Relaxed structures: Y2GeCl2

In Y2GeCl2, every Y atom was replaced by Sc, La or Er. Each began in the structure of Y2GeCl2, and the atoms and the lattice relaxed within its symmetry.

Y2GeCl2 (R-3m), relaxed in rev-vdW-DF2 (VASP):
{"group": "R-3m", "cell": {"a": 4.042, "c": 27.624}, "sites": [["Cl", "6c", 0, 0, 0.2183], ["Ge", "3a", 0, 0, 0], ["Y", "6c", 0, 0, 0.392]]}

Y2GeCl2 (R-3m), relaxed in LDA (GPAW):
{"group": "R-3m", "cell": {"a": 3.95, "c": 26.946}, "sites": [["Cl", "6c", 0, 0, 0.2169], ["Ge", "3a", 0, 0, 0], ["Y", "6c", 0, 0, 0.3935]]}

Y2GeCl2 (R-3m), relaxed in vdW-DF3-opt2 (Quantum ESPRESSO):
{"group": "R-3m", "cell": {"a": 4.034, "c": 27.484}, "sites": [["Cl", "6c", 0, 0, 0.218], ["Ge", "3a", 0, 0, 0], ["Y", "6c", 0, 0, 0.3921]]}

Y2GeCl2 (R-3m), relaxed in vdW-DF-C09 (SIESTA):
{"group": "R-3m", "cell": {"a": 4.011, "c": 27.291}, "sites": [["Cl", "6c", 0, 0, 0.2168], ["Ge", "3a", 0, 0, 0], ["Y", "6c", 0, 0, 0.3928]]}

Sc2GeCl2 (R-3m), relaxed in vdW-DF3-opt2 (Quantum ESPRESSO):
{"group": "R-3m", "cell": {"a": 3.73, "c": 27.229}, "sites": [["Cl", "6c", 0, 0, 0.2202], ["Ge", "3a", 0, 0, 0], ["Sc", "6c", 0, 0, 0.3912]]}

Sc2GeCl2 (R-3m), relaxed in vdW-DF-C09 (SIESTA):
{"group": "R-3m", "cell": {"a": 3.712, "c": 27.09}, "sites": [["Cl", "6c", 0, 0, 0.2192], ["Ge", "3a", 0, 0, 0], ["Sc", "6c", 0, 0, 0.3917]]}

La2GeCl2 (R-3m), relaxed in vdW-DF3-opt2 (Quantum ESPRESSO):
{"group": "R-3m", "cell": {"a": 4.343, "c": 27.701}, "sites": [["Cl", "6c", 0, 0, 0.2155], ["Ge", "3a", 0, 0, 0], ["La", "6c", 0, 0, 0.3954]]}

La2GeCl2 (R-3m), relaxed in vdW-DF-C09 (SIESTA):
{"group": "R-3m", "cell": {"a": 4.323, "c": 27.337}, "sites": [["Cl", "6c", 0, 0, 0.2135], ["Ge", "3a", 0, 0, 0], ["La", "6c", 0, 0, 0.3963]]}

Sc2GeCl2 (R-3m), held on the lattice of Y2GeCl2, relaxed in r2SCAN+D3(BJ) (VASP):
{"group": "R-3m", "cell": {"a": 4.059, "c": 27.59}, "sites": [["Cl", "6c", 0, 0, 0.2282], ["Ge", "3a", 0, 0, 0], ["Sc", "6c", 0, 0, 0.3868]]}

Sc2GeCl2 (R-3m), held on the lattice of Y2GeCl2, relaxed in rev-vdW-DF2 (VASP):
{"group": "R-3m", "cell": {"a": 4.045, "c": 27.607}, "sites": [["Cl", "6c", 0, 0, 0.2281], ["Ge", "3a", 0, 0, 0], ["Sc", "6c", 0, 0, 0.387]]}

Sc2GeCl2 (R-3m), held on the lattice of Y2GeCl2, relaxed in vdW-DF3-opt2 (Quantum ESPRESSO):
{"group": "R-3m", "cell": {"a": 4.037, "c": 27.468}, "sites": [["Cl", "6c", 0, 0, 0.2279], ["Ge", "3a", 0, 0, 0], ["Sc", "6c", 0, 0, 0.3871]]}

Sc2GeCl2 (R-3m), held on the lattice of Y2GeCl2, relaxed in vdW-DF-C09 (SIESTA):
{"group": "R-3m", "cell": {"a": 4.011, "c": 27.284}, "sites": [["Cl", "6c", 0, 0, 0.2266], ["Ge", "3a", 0, 0, 0], ["Sc", "6c", 0, 0, 0.3876]]}
